Relaxed structures from a DFT study of interstitial H near the interface of orthorhombic Hf0.5Zr0.5O2(100) on amorphous SiO2

They can include metastable forms and reference structures, such as a clean host or a free molecule. Learned potentials proposed many of the starting structures, and made any amorphous part.

A periodic cell (HHf50O348Si74Zr50, charge -1), relaxed in HSE06:
523
Lattice="11.3553 11.343 0 -11.2586 11.343 0 0 0 25.8547" pbc="T T T"
O -1.565 19.31 0.017
O 2.889 6.007 0.149
O -1.611 7.967 0.053
O -0.095 10.226 0.08
O -4.831 12.509 0.142
O -0.044 21.585 0.052
O -6.355 7.615 0.24
O 4.953 7.66 0.238
O 6.809 12.389 0.197
O 2.926 17.321 0.171
O 0.366 6.777 0.327
O -4.053 8.819 0.307
O 7.275 8.841 0.257
O 9.373 13.226 0.288
O 0.386 18.101 0.323
O -8.844 10.92 0.379
O 2.459 10.916 0.389
O -1.934 13.243 0.386
O 4.94 15.445 0.414
O -6.318 15.546 0.38
Zr -2.169 15.392 0.897
Zr -2.181 4.116 0.969
Hf 1.122 4.979 0.987
Zr -8.833 13.167 0.968
Zr 2.455 13.164 0.96
Hf 1.115 16.292 0.951
Hf -7.717 9.303 1.071
Hf 3.565 9.291 1.071
Zr -4.43 10.794 1.142
Zr -0.007 8.57 1.238
Zr 0.052 19.921 1.198
Zr 4.645 5.862 1.321
Zr 6.844 10.667 1.304
Hf -5.316 14.174 1.322
Zr 4.698 17.156 1.297
Hf -3.08 7.382 1.433
Hf 10.523 11.939 1.444
Hf 5.965 14.106 1.38
Hf -3.018 18.725 1.407
Hf -0.812 11.909 1.456
O 8.806 10.749 1.758
O 4.287 12.94 1.788
O -7.027 13.018 1.82
O -0.387 3.707 1.858
O -4.715 6.16 1.867
O 1.875 8.45 1.901
O -2.537 10.704 1.883
O -0.353 15.052 1.854
O -4.673 17.584 1.894
O 1.921 19.802 1.893
O -5.903 10.099 2.368
O 5.309 10.077 2.41
O 2.069 14.745 2.443
O 7.741 14.652 2.445
O 0.944 1.082 2.463
O 2.01 3.393 2.465
O 0.97 12.423 2.463
O -3.57 14.707 2.46
O -2.416 5.592 2.607
O 3.147 5.575 2.629
O -1.389 7.911 2.59
O -2.373 16.976 2.597
O -1.34 19.281 2.562
O -7.14 7.938 2.667
O 4.162 7.895 2.675
O -0.272 10.204 2.72
O -4.743 12.394 2.715
O 3.28 16.934 2.681
O -0.211 21.57 2.691
O 6.521 12.351 2.763
O 0.695 6.16 2.947
O 0.766 17.495 2.938
O 7.493 8.721 2.952
O -8.253 10.739 3.014
O 3.01 10.739 3.041
O 5.344 15.364 3.013
O -5.978 15.462 2.999
O -1.505 1.623 3.111
O -3.782 8.549 3.063
O -1.457 12.962 3.134
Zr 0.258 2.843 3.627
Zr 2.42 7.322 3.629
Zr 4.632 11.844 3.619
Zr -6.616 11.862 3.578
Zr 0.296 14.189 3.611
Zr 2.484 18.672 3.614
Zr -4.253 5.115 3.661
Zr -2.062 9.683 3.745
Zr 9.284 9.7 3.72
Zr -4.185 16.471 3.65
Hf 3.438 4.071 4.004
Hf -1.007 6.301 4.035
Hf -5.638 8.604 3.951
Hf 5.66 8.588 3.968
Hf -10.02 10.876 3.973
Hf 1.249 10.879 3.994
Hf -3.304 13.165 4.023
Hf 8.003 13.153 4.028
Hf 3.479 15.419 4.027
Hf -0.949 17.641 4.009
O -0.95 4.243 4.539
O -5.481 6.528 4.48
O 5.85 6.551 4.498
O 1.268 8.794 4.522
O 8.122 11.106 4.539
O -7.725 13.326 4.473
O 3.564 13.332 4.473
O -0.906 15.59 4.53
O 1.323 20.141 4.507
O -3.198 11.111 4.564
O 0.53 1.274 5.025
O 5.078 10.343 5.03
O -6.226 10.355 5.019
O 0.567 12.625 5.036
O 2.775 5.81 5.113
O -1.719 8.081 5.091
O -3.952 14.913 5.07
O 7.357 14.901 5.068
O 2.809 17.163 5.128
O -1.675 19.44 5.051
O 1.694 3.545 5.242
O -2.831 5.821 5.234
O 1.737 14.894 5.236
O -2.771 17.174 5.232
O -7.343 8.084 5.266
O 3.958 8.082 5.275
O -0.584 10.374 5.289
O -5.057 12.648 5.332
O -0.524 21.72 5.269
O 6.259 12.636 5.354
O 0.21 6.535 5.721
O -4.336 8.834 5.696
O 6.984 8.831 5.668
O -8.819 11.088 5.713
O 2.489 11.096 5.72
O -6.563 15.611 5.716
O 4.744 15.608 5.716
O 0.244 17.882 5.717
O -2.077 13.38 5.768
O 9.241 13.375 5.755
Zr -2.191 4.083 6.303
Zr 4.586 6.344 6.28
Zr 0.082 8.629 6.279
Zr -4.445 10.898 6.287
Zr 6.867 10.888 6.288
Zr -8.93 13.138 6.274
Zr 2.359 13.144 6.285
Zr -2.143 15.431 6.3
Zr 4.632 17.693 6.276
Zr 0.138 19.974 6.263
Hf -3.179 7.433 6.598
Hf -7.64 9.683 6.603
Hf 3.658 9.683 6.615
Hf -0.891 11.979 6.612
Hf 10.43 11.976 6.603
Hf -3.126 18.775 6.588
Hf 1.376 5.133 6.657
Hf -5.392 14.232 6.66
Hf 5.913 14.226 6.666
Hf 1.419 16.484 6.654
O -4.876 6.247 7.118
O 1.93 8.582 7.148
O -4.825 17.599 7.122
O 1.981 19.92 7.134
O -0.354 3.998 7.18
O -2.628 10.854 7.198
O 8.688 10.856 7.182
O -7.115 13.104 7.197
O 4.187 13.103 7.195
O -0.307 15.341 7.178
O 0.835 1.145 7.59
O 0.875 12.486 7.595
O -1.359 19.313 7.638
O 3.15 5.674 7.691
O -1.407 7.967 7.658
O -5.897 10.249 7.656
O 5.411 10.248 7.652
O -3.628 14.793 7.726
O 7.68 14.788 7.724
O 3.2 17.014 7.693
O -2.526 5.699 7.849
O -0.268 10.226 7.835
O -2.479 17.047 7.846
O -0.214 21.57 7.823
O 1.996 3.406 7.945
O -7.028 7.994 7.869
O 4.277 7.995 7.877
O 2.042 14.747 7.939
O -4.732 12.518 7.985
O 6.575 12.516 7.991
O 0.766 6.285 8.342
O -3.777 8.582 8.336
O 7.528 8.593 8.322
O 0.814 17.632 8.338
O -1.524 1.774 8.421
O -8.229 10.841 8.366
O 3.077 10.84 8.375
O -1.479 13.118 8.429
O -6.007 15.325 8.42
O 5.301 15.319 8.421
Zr 0.185 2.895 8.946
Zr -4.361 5.234 8.911
Zr 2.506 7.444 8.88
Zr -2.076 9.75 8.889
Zr 9.234 9.752 8.878
Zr 0.232 14.239 8.947
Zr -4.313 16.579 8.912
Zr 2.557 18.789 8.872
Zr -6.511 11.996 8.958
Zr 4.796 11.996 8.959
Hf -10.076 10.838 9.139
Hf 1.228 10.833 9.146
Hf -1.088 6.434 9.183
Hf -1.041 17.778 9.176
Hf 3.432 4.053 9.349
Hf -5.596 8.723 9.285
Hf 5.712 8.722 9.286
Hf 7.99 13.285 9.349
Hf 3.479 15.397 9.343
Hf -3.321 13.287 9.352
O -5.593 6.629 9.687
O 5.713 6.631 9.69
O 1.223 8.782 9.664
O 1.275 20.129 9.653
O -0.978 4.371 9.833
O -0.933 15.717 9.828
O -2.99 11.299 9.988
O 8.319 11.296 9.978
O -7.709 13.328 9.999
O 3.599 13.329 9.999
O 0.652 1.23 10.099
O 0.705 12.573 10.098
O -1.695 8.173 10.24
O -6.129 10.486 10.245
O 5.184 10.487 10.241
O -1.646 19.517 10.228
O 2.742 5.843 10.257
O 2.789 17.187 10.252
O -2.883 5.99 10.402
O -0.581 10.396 10.368
O -3.947 15.069 10.413
O 7.362 15.067 10.411
O -2.836 17.336 10.399
O -0.531 21.738 10.357
O -7.405 8.219 10.546
O 1.617 3.558 10.634
O 3.901 8.222 10.556
O -5.052 12.817 10.636
O 6.258 12.816 10.636
O 1.663 14.903 10.622
O -4.277 8.982 10.946
O 7.033 8.981 10.942
O 0.02 6.574 11.015
O 4.721 15.671 11.045
O 0.067 17.919 11.006
O -2.136 2.233 11.141
O -9.025 10.865 11.115
O 2.279 10.862 11.122
O -2.09 13.579 11.144
O -6.586 15.672 11.05
Zr 4.464 6.427 11.446
Zr 0.131 8.685 11.449
Zr 4.514 17.767 11.44
Zr 0.184 20.028 11.437
Zr -2.256 4.297 11.492
Zr -9.078 12.912 11.51
Zr 2.232 12.91 11.507
Zr -2.208 15.643 11.49
Zr -4.564 10.987 11.684
Zr 6.746 10.985 11.682
Hf -1.282 11.773 11.664
Hf 10.034 11.772 11.657
Hf -3.068 7.58 11.831
Hf 1.287 16.627 11.842
Hf -3.018 18.925 11.828
Hf 1.236 5.281 11.853
Hf -5.349 14.412 12.108
Hf 5.961 14.41 12.102
O -4.916 6.404 12.151
O 6.392 6.41 12.153
O 1.817 8.268 12.301
Hf -7.95 9.521 12.304
Hf 3.351 9.522 12.321
O 1.87 19.607 12.287
O -0.441 4.01 12.523
O -0.389 15.356 12.51
O 0.273 1.504 12.597
O 8.46 11.149 12.595
O -2.855 11.153 12.604
O 0.321 12.846 12.593
O 3.005 5.845 12.831
O 3.058 17.181 12.824
O -1.415 8.207 12.885
O -0.35 10.355 12.946
O -1.363 19.554 12.876
O -0.288 21.697 12.935
O -2.524 5.829 12.988
O -7.799 12.36 12.973
O 3.512 12.354 12.969
O -2.473 17.174 12.986
O -6.144 10.42 13.08
O 5.167 10.418 13.082
O -5.184 12.636 13.139
O 6.129 12.634 13.136
O -6.684 7.766 13.173
O 4.624 7.767 13.184
O -3.805 15.183 13.227
O 7.503 15.179 13.226
O 1.889 3.297 13.281
O 1.945 14.638 13.259
Si 0.279 2.884 13.414
Si 0.333 14.231 13.4
O -4.013 8.312 13.527
O 7.299 8.316 13.525
Si -5.195 7.267 13.563
Si 6.116 7.271 13.566
O -6.73 14.785 13.571
O 4.581 14.78 13.566
O 0.802 5.87 13.773
Si -6.476 11.874 13.781
Si 4.837 11.874 13.778
O 0.853 17.212 13.763
Si -0.98 9.305 14.021
Si -0.919 20.649 14.011
Si -3.494 5.182 14.137
Si -3.442 16.529 14.138
O -8.594 9.877 14.173
O 2.709 9.881 14.19
Si 2.275 6.15 14.321
Si 2.327 17.486 14.312
Si 3.165 3.533 14.385
Si 3.213 14.87 14.372
O -4.819 6.05 14.608
O -4.763 17.398 14.61
O 0.298 8.756 14.825
O 0.356 20.091 14.813
O -0.281 2.675 14.866
O -0.209 14.037 14.858
O -2.114 9.616 15.132
O 9.213 9.629 15.126
O 2.897 4.914 15.17
O 2.519 7.465 15.202
Si 1.867 8.955 15.189
O 2.942 16.248 15.161
O 2.578 18.801 15.189
Si 1.926 20.29 15.172
O -6.51 12.026 15.408
O 4.802 12.031 15.406
O -2.621 5.01 15.482
O -8.395 13.723 15.485
O 2.903 13.713 15.467
O -2.565 16.355 15.479
O -10.908 11.648 15.999
O 0.401 11.656 15.993
Si -0.265 1.774 16.204
Si -0.194 13.135 16.194
Si -7.159 13.185 16.37
Si 4.137 13.185 16.361
O -1.8 7.371 16.459
O -6.19 14.492 16.532
O 5.088 14.505 16.53
O -1.759 18.722 16.452
Si -2.108 8.96 16.628
O 9.538 12.926 16.607
O -1.748 12.959 16.587
Si -2.045 20.314 16.621
Si -1.916 5.786 16.727
O 1.769 9.571 16.707
Si -1.86 17.135 16.722
O 1.838 20.905 16.689
O -0.525 5.027 17.062
O -0.464 16.384 17.054
Si 0.53 10.511 17.157
Si 0.605 21.841 17.154
O 0.515 2.647 17.317
O 0.592 14.008 17.303
O -3.764 14.416 17.346
O 7.519 14.419 17.32
O -3.532 9.155 17.428
O 7.788 9.197 17.413
O -0.873 9.7 17.391
O -0.799 21.032 17.391
Si 6.061 14.934 17.745
Si -5.226 14.928 17.753
O 3.706 12.748 17.866
O -7.587 12.757 17.878
Si -2.549 13.521 17.866
Si 8.721 13.519 17.863
Si -0.253 3.822 18.124
O -2.705 5.581 18.105
Si -0.176 15.18 18.114
O -5.18 16.509 18.122
O 6.117 16.509 18.14
O -2.644 16.927 18.101
O -10.424 11.315 18.515
O 0.813 11.347 18.518
O -1.602 3.108 18.701
O -3.128 12.269 18.683
O 8.104 12.302 18.708
O -1.516 14.456 18.703
Si -4.24 8.923 18.9
Si 7.062 8.946 18.872
Si -4 5.816 19.001
O 5.575 14.105 19.04
Si -3.949 17.176 18.978
O -5.712 14.108 19.054
O 7.284 7.407 19.239
O -5.85 9.065 19.201
O 5.451 9.092 19.174
O -4.013 7.386 19.295
Si -7.013 13.202 19.349
Si 4.272 13.201 19.335
O 0.712 15.699 19.329
O 0.621 4.33 19.354
O 1.27 6.885 19.693
O 1.334 18.258 19.704
O -3.52 9.96 19.905
O 7.784 9.964 19.899
O 0.558 9.355 20.032
Si 0.299 10.93 19.995
Si -2.817 11.407 20.009
Si 8.494 11.406 19.989
Si 0.366 22.293 19.986
O 10.068 11.241 20.058
O -6.562 11.884 20.137
O 4.732 11.894 20.137
O 0.608 20.721 20.104
O -1.25 11.218 20.178
O -3.876 5.058 20.413
Si 1.124 5.43 20.39
O -8.218 8.73 20.443
O 3.078 8.709 20.408
O -7.965 14.012 20.396
O 3.309 14.007 20.374
O -3.828 16.459 20.406
Si 1.216 16.79 20.376
Si 1.54 8.224 20.565
Si -6.612 8.805 20.634
Si 4.682 8.807 20.6
Si 1.603 19.583 20.599
O 2.578 5.075 20.95
O 2.687 16.443 20.91
O 1.051 11.726 21.16
O -10.303 11.793 21.161
O 5.115 15.656 21.241
O -6.222 15.769 21.206
O 5.209 7.473 21.349
O -3.33 12.244 21.256
O 8.057 12.198 21.301
Si 3.549 3.91 21.444
O -6.105 7.458 21.379
Si 3.591 15.234 21.432
O 0.145 5.544 21.677
O -6.235 9.957 21.71
O 5.043 9.953 21.689
Si -6.576 11.525 21.723
Si 4.723 11.521 21.717
Si 6.621 15.939 21.697
Si -4.708 15.998 21.675
O 0.247 16.865 21.673
O 1.041 7.955 22.086
O 1.115 19.282 22.115
O -4.077 14.629 22.187
O 7.291 14.586 22.245
O -8.015 11.762 22.358
O 3.309 11.781 22.39
Si -4.043 13.048 22.434
Si 7.295 12.995 22.442
O -5.538 12.436 22.548
O 5.799 12.403 22.535
Si -9.579 11.997 22.577
Si 1.731 11.963 22.589
O -4.812 5.746 22.832
Si 0.441 6.64 22.843
O -4.761 17.138 22.827
Si 0.509 17.959 22.848
Si -5.831 7.007 22.914
Si 5.469 7.045 22.894
O 3.362 3.655 23.038
O 3.358 14.99 23.019
O 1.383 2.129 23.174
O 1.403 13.436 23.172
O 4.092 6.706 23.645
O -0.903 6.776 23.717
O -10.075 10.916 23.687
O 1.241 10.883 23.702
O 4.149 18.01 23.672
O -0.852 18.097 23.695
O 1.624 6.238 23.846
O -5.098 8.174 23.779
O 6.174 8.238 23.755
O 8.126 12.741 23.808
O -3.176 12.848 23.756
O 1.676 17.555 23.869
Si 2.516 14.167 24.139
Si 2.501 2.843 24.153
Si 2.836 6.953 24.668
Si 2.888 18.274 24.69
O -7.964 13.067 24.979
O 3.333 13.067 24.972
O 2.678 8.478 25.173
O 2.723 19.799 25.187
Si -1.101 6.435 25.307
Si -5.409 8.64 25.278
Si 5.892 8.683 25.265
Si -10.154 11.088 25.276
Si 1.143 11.068 25.29
Si 7.986 13.238 25.313
Si -1.076 17.763 25.283
Si -3.325 12.939 25.354
O 1.88 3.575 25.518
H -3.023 11.35 25.484
O 1.891 14.9 25.496
O -0.581 16.122 25.523
O -0.607 4.797 25.56
O -6.101 10.062 25.603
O 5.228 10.107 25.656
O -3.766 14.584 25.7
O 7.494 14.735 25.672
O 0.593 1.205 25.797
O -2.65 5.882 25.847
O 0.633 12.531 25.802
O -2.625 17.223 25.823
